Relaxed structures from a DFT study of the etch step (*O)2SiF(OH) + HF(g) + NH3(g) → (*O)SiF2(OH) + *OH + NH3(g) (HF breaking the Si-O back bond, with NH3 as the proton's relay) on amorphous SiO2 with 4.1 OH per nm²

They can include metastable forms and reference structures, such as a clean host or a free molecule. Learned potentials proposed many of the starting structures, and made any amorphous part.

A slab (FH11O59Si29), relaxed in r2SCAN+rVV10 with the first 34 atoms held:
100
Lattice="12.0481 0 0 -0.1842 12.0409 0 0 0 27.5" pbc="T T F"
H 6.495 8.504 6
H 1.397 2.37 6.221
H 5.891 4.253 6.189
H 11.44 11.547 6.235
O 0.269 11.591 6.618
O 0.771 2.226 6.933
O 8.161 3.645 7.092
H 10.633 4.226 7.212
Si 6.606 3.958 7.436
Si 6.571 8.685 7.449
Si 0.771 0.764 7.654
O 7.192 10.182 7.743
H 2.94 4.14 7.884
Si 9.444 3.98 8.027
O 5.941 2.668 8.148
O 7.549 7.546 8.092
O 5.076 8.57 8.086
O 2.237 0.405 8.21
O 6.488 5.182 8.481
O 9.145 0.083 8.704
O 11.695 0.874 8.784
O 9.067 5.368 8.81
O 3.884 10.753 8.875
O 9.703 2.679 8.951
Si 7.654 6.183 8.968
Si 7.948 10.878 9
Si 3.326 0.06 9.347
Si 10.2 1.178 9.301
Si 4.285 9.267 9.312
O 8.806 9.659 9.647
O 2.968 8.441 9.835
O 6.863 11.426 10.101
O 5.329 9.28 10.562
O 2.308 11.819 10.685
Si 3.016 4.294 9.329
O 3.008 5.89 9.456
O 4.472 1.166 9.661
Si 5.368 2.516 9.673
O 4.387 3.751 9.986
O 1.811 3.586 10.155
O 7.323 6.42 10.536
Si 2.849 7.018 10.57
O 6.524 2.63 10.823
O 10.344 1.09 10.902
Si 9.201 9.479 11.214
O 1.405 6.781 11.274
O 11.732 3.268 11.544
O 10.689 9.994 11.496
O 4.135 7.025 11.572
Si 1.3 3.303 11.668
O 9.002 7.967 11.718
Si 7.105 11.491 11.705
O 9.045 3.18 11.772
Si 10.453 2.359 11.913
Si 4.956 8.4 11.908
O 7.952 0.865 12.044
Si 7.611 2.44 12.019
Si 7.655 7.094 11.958
Si 2.012 0.276 12.144
O 8.185 10.369 12.102
O 1.95 1.909 12.221
O 0.336 11.777 12.373
O 6.405 8.001 12.485
O 1.69 4.565 12.644
Si 1.17 6.113 12.74
O 5.86 11.312 12.722
O 3.96 9.25 12.848
Si 11.434 10.563 12.811
O 7.944 6.066 13.169
O 11.707 6.13 13.343
O 2.762 11.612 13.271
O 10.724 1.821 13.401
O 0.231 9.301 13.36
O 7.167 2.769 13.545
O 1.961 7.158 13.715
O 10.376 11.207 13.884
Si 3.362 10.264 13.96
Si 1.163 8.433 14.372
Si 5.945 11.279 14.373
Si 10.32 0.687 14.47
H 8.026 10.479 14.527
Si 8.206 6.499 14.718
O 8.758 0.9 14.808
O 9.715 7.057 14.847
O 6.229 0.734 14.934
Si 7.41 1.833 14.879
Si 11.229 6.518 14.874
O 2.276 9.482 14.884
O 7.142 10.281 14.859
O 4.572 10.668 14.935
H 7.101 8.451 15.145
O 7.136 7.5 15.344
O 0.141 7.734 15.421
F 8.101 5.168 15.567
O 11.281 0.943 15.745
O 11.249 5.23 15.844
H -0.033 4.657 15.902
O 7.357 2.689 16.225
H 7.589 3.622 16.192
H 11.183 0.403 16.53

A slab (F2H15NO59Si29), relaxed in r2SCAN+rVV10 with the first 34 atoms held:
106
Lattice="12.0481 0 0 -0.1842 12.0409 0 0 0 27.5" pbc="T T F"
H 6.495 8.504 6
H 1.397 2.37 6.221
H 5.891 4.253 6.189
H 11.44 11.547 6.235
O 0.269 11.591 6.618
O 0.771 2.226 6.933
O 8.161 3.645 7.092
H 10.633 4.226 7.212
Si 6.606 3.958 7.436
Si 6.571 8.685 7.449
Si 0.771 0.764 7.654
O 7.192 10.182 7.743
H 2.94 4.14 7.884
Si 9.444 3.98 8.027
O 5.941 2.668 8.148
O 7.549 7.546 8.092
O 5.076 8.57 8.086
O 2.237 0.405 8.21
O 6.488 5.182 8.481
O 9.145 0.083 8.704
O 11.695 0.874 8.784
O 9.067 5.368 8.81
O 3.884 10.753 8.875
O 9.703 2.679 8.951
Si 7.654 6.183 8.968
Si 7.948 10.878 9
Si 3.326 0.06 9.347
Si 10.2 1.178 9.301
Si 4.285 9.267 9.312
O 8.806 9.659 9.647
O 2.968 8.441 9.835
O 6.863 11.426 10.101
O 5.329 9.28 10.562
O 2.308 11.819 10.685
Si 3.019 4.301 9.328
O 3.034 5.895 9.461
O 4.47 1.163 9.658
Si 5.362 2.512 9.66
O 4.38 3.74 9.998
O 1.803 3.606 10.147
O 7.316 6.46 10.518
Si 2.861 7.022 10.575
O 6.533 2.619 10.785
O 10.352 1.103 10.901
Si 9.189 9.487 11.221
O 1.412 6.769 11.268
O 11.736 3.287 11.55
O 10.659 10.049 11.503
O 4.137 7.033 11.587
Si 1.3 3.312 11.66
O 9.019 7.973 11.736
Si 7.09 11.499 11.708
O 9.044 3.182 11.755
Si 10.456 2.369 11.917
Si 4.98 8.399 11.93
O 7.963 0.866 12.048
Si 7.614 2.438 11.98
Si 7.678 7.085 11.957
Si 2.008 0.287 12.139
O 8.147 10.353 12.108
O 1.978 1.93 12.213
O 0.317 11.834 12.36
O 6.426 7.968 12.509
O 1.729 4.57 12.644
Si 1.173 6.12 12.739
O 5.84 11.356 12.718
Si 11.403 10.633 12.814
O 3.996 9.264 12.869
O 8.005 5.932 13.023
O 11.71 6.091 13.334
O 0.221 9.373 13.342
O 2.75 11.619 13.261
O 10.733 1.836 13.398
O 7.061 2.813 13.459
H 5.038 3.624 13.658
O 1.919 7.194 13.713
H 3.439 4.015 13.826
O 10.341 11.274 13.88
Si 3.374 10.283 13.966
N 4.345 4.023 14.286
H 7.911 10.269 14.301
Si 1.132 8.491 14.353
Si 5.942 11.34 14.379
Si 10.273 0.739 14.493
F 9.286 4.228 14.489
Si 8.561 5.645 14.508
H 4.72 5.258 14.608
O 8.738 1.108 14.835
O 6.189 0.819 14.907
Si 7.345 1.947 14.852
F 5.102 6.254 14.876
Si 11.324 6.461 14.895
O 9.726 6.695 14.922
O 2.271 9.503 14.875
O 7.157 10.413 14.881
O 4.554 10.75 14.943
H 4.303 3.419 15.1
H 6.479 5.923 15.358
O 0.066 7.813 15.381
O 7.391 5.563 15.596
O 11.205 0.808 15.81
O 11.789 5.22 15.832
H 7.257 3.867 16.04
O 7.156 2.898 16.121
H 11.113 1.58 16.373
H 0.104 5.444 16.691

A slab (F2H15NO59Si29), relaxed in r2SCAN+rVV10 with the first 34 atoms held:
106
Lattice="12.0481 0 0 -0.1842 12.0409 0 0 0 27.5" pbc="T T F"
H 6.495 8.504 6
H 1.397 2.37 6.221
H 5.891 4.253 6.189
H 11.44 11.547 6.235
O 0.269 11.591 6.618
O 0.771 2.226 6.933
O 8.161 3.645 7.092
H 10.633 4.226 7.212
Si 6.606 3.958 7.436
Si 6.571 8.685 7.449
Si 0.771 0.764 7.654
O 7.192 10.182 7.743
H 2.94 4.14 7.884
Si 9.444 3.98 8.027
O 5.941 2.668 8.148
O 7.549 7.546 8.092
O 5.076 8.57 8.086
O 2.237 0.405 8.21
O 6.488 5.182 8.481
O 9.145 0.083 8.704
O 11.695 0.874 8.784
O 9.067 5.368 8.81
O 3.884 10.753 8.875
O 9.703 2.679 8.951
Si 7.654 6.183 8.968
Si 7.948 10.878 9
Si 3.326 0.06 9.347
Si 10.2 1.178 9.301
Si 4.285 9.267 9.312
O 8.806 9.659 9.647
O 2.968 8.441 9.835
O 6.863 11.426 10.101
O 5.329 9.28 10.562
O 2.308 11.819 10.685
Si 3.015 4.287 9.324
O 3.022 5.884 9.451
O 4.473 1.163 9.662
Si 5.364 2.515 9.662
O 4.381 3.743 9.99
O 1.804 3.568 10.127
O 7.333 6.422 10.542
Si 2.857 7.015 10.558
O 6.551 2.652 10.763
O 10.347 1.096 10.904
O 1.405 6.776 11.246
Si 9.199 9.501 11.215
O 10.679 10.032 11.496
Si 1.315 3.287 11.649
O 11.747 3.264 11.55
O 4.135 7.028 11.573
O 9.024 7.98 11.704
Si 7.096 11.495 11.72
O 9.058 3.184 11.782
Si 10.464 2.356 11.926
Si 4.965 8.398 11.914
O 7.932 0.883 12.021
Si 7.608 2.458 11.975
Si 7.685 7.107 11.953
Si 2.004 0.27 12.14
O 8.165 10.362 12.097
O 1.97 1.904 12.213
O 0.323 11.795 12.361
O 6.41 7.97 12.506
O 1.746 4.555 12.6
Si 1.182 6.081 12.695
Si 11.394 10.613 12.823
O 5.871 11.322 12.77
O 3.986 9.235 12.881
O 8.044 6.09 13.165
O 11.71 6.037 13.286
O 2.732 11.583 13.264
O 10.744 1.841 13.421
O 0.161 9.333 13.398
O 7.065 2.841 13.452
O 1.907 7.157 13.69
O 10.353 11.271 13.882
Si 3.346 10.253 13.97
Si 1.1 8.422 14.347
Si 5.917 11.368 14.428
Si 10.241 0.728 14.493
O 8.672 1.036 14.708
Si 8.373 6.516 14.688
Si 7.338 1.95 14.808
H 7.636 8.806 14.834
O 6.151 0.854 14.939
Si 11.453 6.212 14.899
O 2.244 9.443 14.872
O 4.526 10.728 14.946
O 8.254 8.07 15.04
O 7.128 10.453 14.987
O 9.866 6.119 15.151
O 0.045 7.67 15.368
F 7.397 5.669 15.613
H 7.842 10.83 15.562
H 11.946 4.183 15.742
O 11.1 0.998 15.837
O 0.176 5.102 15.777
H 7.249 3.856 15.971
O 7.389 2.912 16.09
H 10.707 0.509 16.573
F 9.087 11.156 16.594
H 9.31 8.396 16.655
H 10.898 8.779 16.734
H 9.587 10.12 16.893
N 9.988 8.99 17.137
H 9.999 8.777 18.126

A slab (F2H15NO59Si29), relaxed in r2SCAN+rVV10 with the first 34 atoms held:
106
Lattice="12.0481 0 0 -0.1842 12.0409 0 0 0 27.5" pbc="T T F"
H 6.495 8.504 6
H 1.397 2.37 6.221
H 5.891 4.253 6.189
H 11.44 11.547 6.235
O 0.269 11.591 6.618
O 0.771 2.226 6.933
O 8.161 3.645 7.092
H 10.633 4.226 7.212
Si 6.606 3.958 7.436
Si 6.571 8.685 7.449
Si 0.771 0.764 7.654
O 7.192 10.182 7.743
H 2.94 4.14 7.884
Si 9.444 3.98 8.027
O 5.941 2.668 8.148
O 7.549 7.546 8.092
O 5.076 8.57 8.086
O 2.237 0.405 8.21
O 6.488 5.182 8.481
O 9.145 0.083 8.704
O 11.695 0.874 8.784
O 9.067 5.368 8.81
O 3.884 10.753 8.875
O 9.703 2.679 8.951
Si 7.654 6.183 8.968
Si 7.948 10.878 9
Si 3.326 0.06 9.347
Si 10.2 1.178 9.301
Si 4.285 9.267 9.312
O 8.806 9.659 9.647
O 2.968 8.441 9.835
O 6.863 11.426 10.101
O 5.329 9.28 10.562
O 2.308 11.819 10.685
Si 3.014 4.293 9.329
O 3.019 5.888 9.457
O 4.469 1.17 9.66
Si 5.366 2.515 9.669
O 4.385 3.751 10.001
O 1.808 3.585 10.15
O 7.307 6.41 10.534
Si 2.84 7.021 10.565
O 6.524 2.636 10.818
O 10.336 1.089 10.903
Si 9.22 9.474 11.208
O 1.393 6.766 11.255
O 11.73 3.269 11.546
O 10.71 9.981 11.491
O 4.132 7.022 11.569
Si 1.296 3.3 11.664
O 9.014 7.952 11.689
Si 7.108 11.459 11.717
O 9.043 3.165 11.785
Si 10.457 2.348 11.924
Si 7.656 7.108 11.942
Si 4.947 8.413 11.918
Si 7.609 2.428 12.011
Si 2.013 0.271 12.148
O 7.917 0.854 12.082
O 8.209 10.361 12.085
O 1.957 1.913 12.219
O 0.341 11.769 12.368
O 6.407 8.012 12.465
O 1.715 4.568 12.632
H 4.743 5.091 12.628
Si 1.162 6.117 12.732
O 5.878 11.232 12.738
O 3.924 9.272 12.809
Si 11.427 10.565 12.821
O 7.921 6.064 13.15
O 11.709 6.113 13.345
O 2.769 11.63 13.279
O 10.738 1.815 13.407
O 0.215 9.302 13.385
O 7.116 2.809 13.52
N 4.784 4.883 13.623
O 1.961 7.169 13.68
H 5.603 4.302 13.797
H 3.952 4.352 13.857
O 10.365 11.231 13.86
Si 3.365 10.269 13.958
H 4.81 6 14.24
Si 1.175 8.436 14.373
Si 5.984 11.225 14.397
Si 10.31 0.678 14.484
Si 8.259 6.54 14.677
F 4.852 7.03 14.741
O 9.736 7.176 14.748
O 6.237 0.721 14.879
O 8.792 1.086 14.87
Si 7.371 1.86 14.851
Si 11.219 6.552 14.86
O 2.279 9.489 14.88
O 4.573 10.659 14.933
H 7.254 9.444 15.035
O 7.239 10.416 14.964
H 6.24 7.403 15.106
O 7.219 7.604 15.264
O 0.181 7.703 15.427
F 8.308 5.2 15.524
O 11.274 0.734 15.781
O 11.246 5.264 15.838
O 7.176 2.843 16.115
H 10.389 4.917 16.103
H 11.285 1.533 16.31
H 6.92 2.434 16.944

A slab (F2H15NO59Si29), relaxed in r2SCAN+rVV10 with the first 34 atoms held:
106
Lattice="12.0481 0 0 -0.1842 12.0409 0 0 0 27.5" pbc="T T F"
H 6.495 8.504 6
H 1.397 2.37 6.221
H 5.891 4.253 6.189
H 11.44 11.547 6.235
O 0.269 11.591 6.618
O 0.771 2.226 6.933
O 8.161 3.645 7.092
H 10.633 4.226 7.212
Si 6.606 3.958 7.436
Si 6.571 8.685 7.449
Si 0.771 0.764 7.654
O 7.192 10.182 7.743
H 2.94 4.14 7.884
Si 9.444 3.98 8.027
O 5.941 2.668 8.148
O 7.549 7.546 8.092
O 5.076 8.57 8.086
O 2.237 0.405 8.21
O 6.488 5.182 8.481
O 9.145 0.083 8.704
O 11.695 0.874 8.784
O 9.067 5.368 8.81
O 3.884 10.753 8.875
O 9.703 2.679 8.951
Si 7.654 6.183 8.968
Si 7.948 10.878 9
Si 3.326 0.06 9.347
Si 10.2 1.178 9.301
Si 4.285 9.267 9.312
O 8.806 9.659 9.647
O 2.968 8.441 9.835
O 6.863 11.426 10.101
O 5.329 9.28 10.562
O 2.308 11.819 10.685
Si 3.015 4.287 9.324
O 3.022 5.884 9.451
O 4.473 1.163 9.662
Si 5.364 2.515 9.662
O 4.381 3.743 9.99
O 1.804 3.567 10.127
O 7.334 6.422 10.542
Si 2.858 7.015 10.558
O 6.55 2.652 10.764
O 10.346 1.095 10.904
O 1.405 6.777 11.245
Si 9.199 9.501 11.214
O 10.679 10.032 11.494
Si 1.315 3.287 11.649
O 11.747 3.263 11.551
O 4.135 7.028 11.573
O 9.024 7.98 11.706
Si 7.096 11.495 11.72
O 9.057 3.184 11.781
Si 10.464 2.356 11.926
Si 4.965 8.398 11.914
O 7.932 0.883 12.023
Si 7.608 2.458 11.976
Si 7.685 7.107 11.954
Si 2.003 0.27 12.139
O 8.166 10.363 12.097
O 1.971 1.904 12.213
O 0.322 11.796 12.359
O 6.409 7.97 12.505
O 1.746 4.555 12.599
Si 1.181 6.081 12.694
Si 11.394 10.614 12.821
O 5.87 11.321 12.77
O 3.985 9.235 12.881
O 8.043 6.092 13.166
O 11.709 6.036 13.283
O 2.729 11.582 13.265
O 10.741 1.841 13.421
O 0.161 9.334 13.397
O 7.067 2.841 13.454
O 1.905 7.155 13.69
O 10.353 11.27 13.88
Si 3.344 10.253 13.971
Si 1.1 8.422 14.346
Si 5.915 11.367 14.428
Si 10.242 0.726 14.493
O 8.673 1.034 14.711
Si 8.373 6.515 14.69
Si 7.339 1.949 14.809
H 7.632 8.8 14.838
O 6.15 0.854 14.938
Si 11.452 6.21 14.896
O 2.243 9.442 14.872
O 4.524 10.729 14.946
O 7.124 10.45 14.987
O 8.249 8.066 15.051
O 9.866 6.116 15.15
O 0.042 7.669 15.365
F 7.399 5.66 15.613
H 7.846 10.825 15.553
H 11.955 4.18 15.731
O 11.107 0.998 15.833
O 0.179 5.101 15.773
H 7.262 3.854 15.972
O 7.388 2.907 16.094
H 10.722 0.506 16.571
F 9.099 11.142 16.576
H 10.872 8.746 16.669
H 9.286 8.37 16.756
H 9.595 10.108 16.878
N 10.003 8.982 17.143
H 10.106 8.819 18.137

A slab (FH11O59Si29), relaxed in r2SCAN+rVV10 with the first 34 atoms held:
100
Lattice="12.0481 0 0 -0.1842 12.0409 0 0 0 27.5" pbc="T T F"
H 6.495 8.504 6
H 1.397 2.37 6.221
H 5.891 4.253 6.189
H 11.44 11.547 6.235
O 0.269 11.591 6.618
O 0.771 2.226 6.933
O 8.161 3.645 7.092
H 10.633 4.226 7.212
Si 6.606 3.958 7.436
Si 6.571 8.685 7.449
Si 0.771 0.764 7.654
O 7.192 10.182 7.743
H 2.94 4.14 7.884
Si 9.444 3.98 8.027
O 5.941 2.668 8.148
O 7.549 7.546 8.092
O 5.076 8.57 8.086
O 2.237 0.405 8.21
O 6.488 5.182 8.481
O 9.145 0.083 8.704
O 11.695 0.874 8.784
O 9.067 5.368 8.81
O 3.884 10.753 8.875
O 9.703 2.679 8.951
Si 7.654 6.183 8.968
Si 7.948 10.878 9
Si 3.326 0.06 9.347
Si 10.2 1.178 9.301
Si 4.285 9.267 9.312
O 8.806 9.659 9.647
O 2.968 8.441 9.835
O 6.863 11.426 10.101
O 5.329 9.28 10.562
O 2.308 11.819 10.685
Si 3.01 4.294 9.33
O 2.996 5.889 9.465
O 4.471 1.166 9.661
Si 5.365 2.518 9.671
O 4.384 3.752 9.985
O 1.807 3.579 10.152
O 7.325 6.419 10.537
Si 2.844 7.021 10.576
O 6.521 2.634 10.822
O 10.344 1.09 10.902
Si 9.205 9.481 11.213
O 1.405 6.791 11.291
O 10.696 9.99 11.489
O 11.732 3.266 11.551
O 4.134 7.027 11.574
Si 1.3 3.303 11.669
O 9.004 7.969 11.718
Si 7.108 11.491 11.705
O 9.045 3.183 11.764
Si 10.45 2.359 11.913
Si 4.956 8.402 11.909
O 7.949 0.868 12.044
Si 7.612 2.444 12.014
Si 7.656 7.097 11.957
Si 2.014 0.279 12.144
O 8.193 10.374 12.1
O 1.954 1.911 12.221
O 0.337 11.782 12.369
O 6.406 8.002 12.485
O 1.696 4.567 12.638
O 5.867 11.309 12.726
Si 1.174 6.11 12.753
Si 11.444 10.559 12.803
O 3.963 9.253 12.85
O 7.947 6.074 13.173
O 11.704 6.125 13.346
O 0.252 9.301 13.342
O 2.766 11.617 13.27
O 10.707 1.817 13.402
O 7.173 2.776 13.541
O 1.956 7.154 13.734
O 10.383 11.194 13.875
Si 3.367 10.27 13.961
Si 1.17 8.445 14.374
Si 5.95 11.285 14.378
Si 10.326 0.663 14.467
H 8.043 10.531 14.635
Si 8.213 6.519 14.716
O 8.765 0.9 14.811
O 9.726 7.064 14.849
O 6.235 0.743 14.932
Si 7.422 1.836 14.871
Si 11.247 6.537 14.867
O 2.284 9.488 14.888
O 7.141 10.288 14.878
O 4.576 10.674 14.936
H 7.111 8.471 15.145
O 7.148 7.52 15.346
O 0.13 7.769 15.423
F 8.118 5.194 15.584
O 11.278 0.753 15.768
O 11.427 5.208 15.777
H 7.52 3.657 16.14
H 11.327 1.586 16.239
O 7.398 2.706 16.212
H 11.377 5.309 16.73

A slab (F2H12O59Si29), relaxed in r2SCAN+rVV10 with the first 34 atoms held:
102
Lattice="12.0481 0 0 -0.1842 12.0409 0 0 0 27.5" pbc="T T F"
H 6.495 8.504 6
H 1.397 2.37 6.221
H 5.891 4.253 6.189
H 11.44 11.547 6.235
O 0.269 11.591 6.618
O 0.771 2.226 6.933
O 8.161 3.645 7.092
H 10.633 4.226 7.212
Si 6.606 3.958 7.436
Si 6.571 8.685 7.449
Si 0.771 0.764 7.654
O 7.192 10.182 7.743
H 2.94 4.14 7.884
Si 9.444 3.98 8.027
O 5.941 2.668 8.148
O 7.549 7.546 8.092
O 5.076 8.57 8.086
O 2.237 0.405 8.21
O 6.488 5.182 8.481
O 9.145 0.083 8.704
O 11.695 0.874 8.784
O 9.067 5.368 8.81
O 3.884 10.753 8.875
O 9.703 2.679 8.951
Si 7.654 6.183 8.968
Si 7.948 10.878 9
Si 3.326 0.06 9.347
Si 10.2 1.178 9.301
Si 4.285 9.267 9.312
O 8.806 9.659 9.647
O 2.968 8.441 9.835
O 6.863 11.426 10.101
O 5.329 9.28 10.562
O 2.308 11.819 10.685
Si 3.009 4.3 9.333
O 3.001 5.894 9.481
O 4.47 1.165 9.659
Si 5.36 2.517 9.663
O 4.38 3.749 9.986
O 1.801 3.598 10.158
O 7.264 6.498 10.486
Si 2.835 7.029 10.587
O 6.538 2.635 10.787
O 10.335 1.106 10.903
Si 9.179 9.471 11.225
O 1.386 6.8 11.292
O 11.719 3.291 11.541
O 10.665 9.983 11.521
O 4.117 7.045 11.596
Si 1.288 3.32 11.672
O 8.986 7.949 11.737
Si 7.099 11.501 11.717
O 9.045 3.216 11.778
Si 10.456 2.365 11.921
Si 7.642 7.069 11.934
Si 4.972 8.401 11.927
O 7.963 0.881 12.043
Si 7.604 2.447 11.992
Si 1.993 0.286 12.134
O 8.142 10.345 12.092
O 1.935 1.922 12.213
O 0.315 11.79 12.339
O 1.667 4.587 12.647
H 8.532 5.129 12.622
O 6.399 7.92 12.553
O 5.859 11.376 12.748
Si 1.148 6.133 12.76
Si 11.404 10.598 12.822
O 7.916 5.812 12.928
O 4.021 9.275 12.887
O 2.743 11.623 13.256
O 10.719 1.839 13.407
O 11.681 6.15 13.389
O 0.217 9.351 13.397
O 7.134 2.869 13.481
O 1.933 7.191 13.724
O 10.351 11.263 13.866
Si 3.384 10.308 13.966
Si 1.166 8.486 14.386
Si 5.944 11.414 14.411
Si 10.267 0.71 14.489
H 7.42 5.542 14.536
O 8.742 1.101 14.829
O 6.185 0.9 14.908
Si 7.38 1.985 14.859
O 2.307 9.506 14.885
O 4.559 10.782 14.947
Si 11.323 6.509 14.952
O 7.226 10.623 14.964
O 9.759 6.911 15.057
H 7.212 9.682 15.15
O 7.461 5.6 15.517
O 0.161 7.789 15.461
O 11.202 0.771 15.805
O 11.641 5.182 15.825
H 7.319 3.906 16.019
Si 8.492 6.726 16.023
O 7.366 2.943 16.137
F 7.758 8.123 16.109
H 11.082 1.51 16.404
H 11.771 5.278 16.77
F 8.95 6.36 17.48

A slab (F2H12O59Si29), relaxed in r2SCAN+rVV10 with the first 34 atoms held:
102
Lattice="12.0481 0 0 -0.1842 12.0409 0 0 0 27.5" pbc="T T F"
H 6.495 8.504 6
H 1.397 2.37 6.221
H 5.891 4.253 6.189
H 11.44 11.547 6.235
O 0.269 11.591 6.618
O 0.771 2.226 6.933
O 8.161 3.645 7.092
H 10.633 4.226 7.212
Si 6.606 3.958 7.436
Si 6.571 8.685 7.449
Si 0.771 0.764 7.654
O 7.192 10.182 7.743
H 2.94 4.14 7.884
Si 9.444 3.98 8.027
O 5.941 2.668 8.148
O 7.549 7.546 8.092
O 5.076 8.57 8.086
O 2.237 0.405 8.21
O 6.488 5.182 8.481
O 9.145 0.083 8.704
O 11.695 0.874 8.784
O 9.067 5.368 8.81
O 3.884 10.753 8.875
O 9.703 2.679 8.951
Si 7.654 6.183 8.968
Si 7.948 10.878 9
Si 3.326 0.06 9.347
Si 10.2 1.178 9.301
Si 4.285 9.267 9.312
O 8.806 9.659 9.647
O 2.968 8.441 9.835
O 6.863 11.426 10.101
O 5.329 9.28 10.562
O 2.308 11.819 10.685
Si 3.011 4.301 9.332
O 2.995 5.895 9.475
O 4.47 1.167 9.662
Si 5.36 2.519 9.664
O 4.383 3.753 9.985
O 1.808 3.593 10.161
O 7.294 6.482 10.498
Si 2.836 7.028 10.586
O 6.533 2.632 10.797
O 10.348 1.107 10.902
Si 9.175 9.459 11.226
O 1.389 6.798 11.293
O 11.725 3.293 11.542
O 10.661 9.983 11.519
O 4.116 7.039 11.591
Si 1.294 3.32 11.675
O 8.985 7.95 11.748
Si 7.108 11.512 11.702
O 9.049 3.217 11.776
Si 10.459 2.373 11.911
Si 4.98 8.389 11.921
O 7.989 0.881 12.016
Si 7.613 2.446 11.989
Si 7.65 7.042 11.969
Si 2.002 0.284 12.138
O 8.152 10.359 12.105
O 1.935 1.919 12.219
O 0.323 11.786 12.356
O 6.406 7.933 12.525
O 1.667 4.584 12.652
O 5.864 11.412 12.733
H 8.55 5.167 12.76
Si 1.151 6.133 12.762
Si 11.423 10.576 12.813
O 4.024 9.276 12.872
O 7.901 5.837 13.006
O 2.759 11.622 13.259
O 10.718 1.844 13.402
O 11.683 6.164 13.377
O 0.24 9.334 13.377
O 7.156 2.806 13.498
O 1.948 7.181 13.727
O 10.362 11.234 13.876
Si 3.392 10.295 13.959
Si 1.183 8.475 14.385
Si 5.941 11.394 14.385
Si 10.311 0.702 14.473
H 8.034 10.603 14.495
O 8.751 0.971 14.796
Si 7.421 1.923 14.86
Si 11.257 6.579 14.91
O 9.73 7.099 14.901
O 2.315 9.505 14.884
O 7.163 10.427 14.873
O 4.579 10.756 14.941
O 6.22 0.846 14.963
H 7.145 8.756 15.271
O 0.167 7.797 15.454
O 7.178 7.799 15.462
O 11.245 0.78 15.785
O 11.434 5.261 15.838
Si 8.476 7.016 15.914
H 7.541 3.81 16.079
F 8.06 5.497 16.099
O 7.46 2.854 16.154
H 11.211 1.571 16.327
H 11.641 5.396 16.765
F 9.012 7.452 17.336

A slab (F2H12O59Si29), relaxed in r2SCAN+rVV10 with the first 34 atoms held:
102
Lattice="12.0481 0 0 -0.1842 12.0409 0 0 0 27.5" pbc="T T F"
H 6.495 8.504 6
H 1.397 2.37 6.221
H 5.891 4.253 6.189
H 11.44 11.547 6.235
O 0.269 11.591 6.618
O 0.771 2.226 6.933
O 8.161 3.645 7.092
H 10.633 4.226 7.212
Si 6.606 3.958 7.436
Si 6.571 8.685 7.449
Si 0.771 0.764 7.654
O 7.192 10.182 7.743
H 2.94 4.14 7.884
Si 9.444 3.98 8.027
O 5.941 2.668 8.148
O 7.549 7.546 8.092
O 5.076 8.57 8.086
O 2.237 0.405 8.21
O 6.488 5.182 8.481
O 9.145 0.083 8.704
O 11.695 0.874 8.784
O 9.067 5.368 8.81
O 3.884 10.753 8.875
O 9.703 2.679 8.951
Si 7.654 6.183 8.968
Si 7.948 10.878 9
Si 3.326 0.06 9.347
Si 10.2 1.178 9.301
Si 4.285 9.267 9.312
O 8.806 9.659 9.647
O 2.968 8.441 9.835
O 6.863 11.426 10.101
O 5.329 9.28 10.562
O 2.308 11.819 10.685
Si 3.012 4.302 9.334
O 2.998 5.895 9.482
O 4.471 1.166 9.66
Si 5.361 2.518 9.663
O 4.385 3.752 9.986
O 1.809 3.595 10.162
O 7.284 6.494 10.492
Si 2.834 7.03 10.591
O 6.538 2.625 10.791
O 10.348 1.106 10.901
Si 9.175 9.46 11.225
O 1.385 6.801 11.296
O 11.722 3.294 11.535
O 10.658 9.986 11.516
O 4.115 7.045 11.598
Si 1.291 3.322 11.674
O 8.983 7.952 11.749
Si 7.105 11.516 11.701
O 9.049 3.213 11.785
Si 10.461 2.37 11.913
Si 4.981 8.394 11.926
O 8 0.878 12.014
Si 7.613 2.442 11.988
Si 7.649 7.041 11.963
Si 2 0.286 12.138
O 8.144 10.354 12.108
O 1.934 1.921 12.218
O 0.321 11.789 12.349
O 6.406 7.929 12.539
O 1.657 4.588 12.653
O 5.864 11.424 12.733
H 8.574 5.183 12.773
Si 1.14 6.135 12.765
Si 11.421 10.581 12.812
O 4.033 9.282 12.881
O 7.899 5.835 12.992
O 2.754 11.622 13.26
O 10.732 1.838 13.4
O 11.669 6.168 13.38
O 0.239 9.34 13.374
O 7.132 2.788 13.49
O 1.937 7.182 13.73
O 10.356 11.235 13.867
Si 3.39 10.3 13.966
H 7.942 10.397 14.231
Si 1.171 8.477 14.388
Si 5.95 11.382 14.387
Si 10.32 0.7 14.477
O 8.774 1.008 14.818
O 7.172 10.385 14.816
Si 7.431 1.93 14.862
Si 11.262 6.551 14.928
O 2.31 9.503 14.884
O 4.575 10.772 14.946
O 6.254 0.825 14.99
O 9.714 7.025 15.005
O 0.145 7.801 15.448
O 11.275 0.764 15.774
O 11.515 5.214 15.808
H 7.497 8.972 15.808
F 7.638 5.716 15.892
H 7.376 3.867 15.995
O 7.486 2.918 16.118
Si 8.595 6.951 16.17
H 11.284 1.565 16.301
O 7.762 8.268 16.426
H 11.372 5.283 16.756
F 9.344 6.559 17.509
